Relaxed surfaces of Ga2MgSiN4 (Pmn21)

Miller indices refer to the conventional cell with roughly a = 6.4 Å, b = 5.4 Å, c = 5.1 Å. A slab's termination, or an adsorbate's site, needn't be the most stable one. Unless it was free, the lattice is the bulk crystal's, which may come from another functional.

A (100) slab (16 Ga, 8 Mg, 32 N and 8 Si atoms), relaxed in r2SCAN:
64
Lattice="5.0908 0 0 0 10.7741 0 0 0 27.1468" pbc="T T F"
N 0.746 1.664 7.368
N 0.731 7.26 7.426
Ga 2.554 7.534 7.495
Ga 4.75 8.806 7.476
Mg 2.582 4.431 8.732
N 3.398 6.393 8.744
N 0.391 10.025 8.741
Si 5.043 1.011 8.756
N 3.353 1.116 8.815
N 0.588 4.687 8.838
Si 0.084 6.285 8.793
Mg 2.452 10.148 8.803
N 0.626 1.761 10.196
N 0.599 7.177 10.228
Ga 0.042 3.625 10.309
Ga 2.561 1.824 10.373
Ga 2.543 7.145 10.41
Ga 5.059 8.991 10.407
N 3.181 3.644 10.544
N 3.106 9.022 10.5
N 3.025 0.738 11.976
Mg 0.034 0.891 11.973
N 0.813 4.305 11.985
Si 2.552 4.42 11.97
N 3.043 6.115 11.976
Mg 0.054 6.22 11.982
N 0.781 9.739 11.972
Si 2.528 9.83 11.961
N 3.159 3.616 13.399
N 3.148 9.009 13.368
Ga 2.544 1.778 13.564
Ga 0.01 3.604 13.58
Ga 2.555 7.17 13.566
Ga 5.089 8.996 13.583
N 0.614 7.158 13.747
N 0.602 1.765 13.778
Si 5.073 0.945 15.186
N 3.327 1.035 15.175
Mg 2.599 4.555 15.164
N 0.497 4.659 15.171
Si 0.007 6.354 15.177
N 3.358 6.469 15.162
Mg 2.579 9.883 15.174
N 0.48 10.036 15.17
N 0.56 1.752 16.646
N 0.636 7.13 16.603
Ga 2.514 1.783 16.74
Ga 5.088 3.629 16.737
Ga 2.587 7.149 16.837
Ga 0.016 8.95 16.774
N 3.144 3.597 16.919
N 3.171 9.013 16.951
Mg 4.997 0.626 18.344
N 3.133 6.087 18.309
N 0.807 9.658 18.332
N 2.937 0.749 18.405
N 0.852 4.381 18.403
Si 2.63 4.489 18.354
Mg 0.036 6.343 18.415
Si 2.498 9.763 18.391
Ga 2.204 1.968 19.671
Ga 0.009 3.24 19.651
N 3.276 3.514 19.721
N 3.291 9.11 19.779

A (100) slab (12 Ga, 6 Mg, 24 N and 6 Si atoms), relaxed in r2SCAN with the first 23 atoms held:
48
Lattice="5.0908 0 0 0 5.3871 0 0 0 32.1056" pbc="T T F"
N 3.03 0.728 12.139
Mg 0.041 0.862 12.139
N 0.794 4.326 12.139
Si 2.54 4.425 12.139
N 3.148 3.62 13.563
Ga 2.546 1.778 13.73
Ga 0.001 3.609 13.749
N 0.602 1.767 13.916
Si 5.085 0.962 15.34
N 3.34 1.061 15.34
Mg 2.586 4.525 15.34
N 0.484 4.659 15.34
N 0.602 1.767 16.765
Ga 0.001 3.609 16.931
Ga 2.546 1.778 16.951
N 3.148 3.62 17.117
N 3.03 0.728 18.542
Mg 0.041 0.862 18.542
N 0.794 4.326 18.542
Si 2.54 4.425 18.542
N 3.148 3.62 19.967
Ga 2.546 1.778 20.133
Ga 0.001 3.609 20.153
N 3.157 3.654 7.134
N 0.636 1.785 7.534
Ga 2.474 2.007 7.517
Ga 4.927 3.496 7.526
Si 0.004 0.957 8.92
N 3.35 1.057 8.94
Mg 2.57 4.565 8.868
N 0.495 4.661 8.933
N 0.599 1.76 10.37
Ga 5.087 3.605 10.539
Ga 2.546 1.784 10.561
N 3.141 3.631 10.702
N 0.601 1.769 20.326
N 3.331 1.072 21.747
Mg 2.59 4.532 21.713
N 0.478 4.657 21.746
Si 5.078 0.964 21.753
N 0.59 1.767 23.189
Ga 2.532 1.792 23.386
Ga 0.01 3.607 23.372
N 3.163 3.607 23.537
Si 2.385 4.658 24.629
N 3.059 0.757 24.922
Mg 5.064 0.815 24.942
N 0.791 4.365 24.929
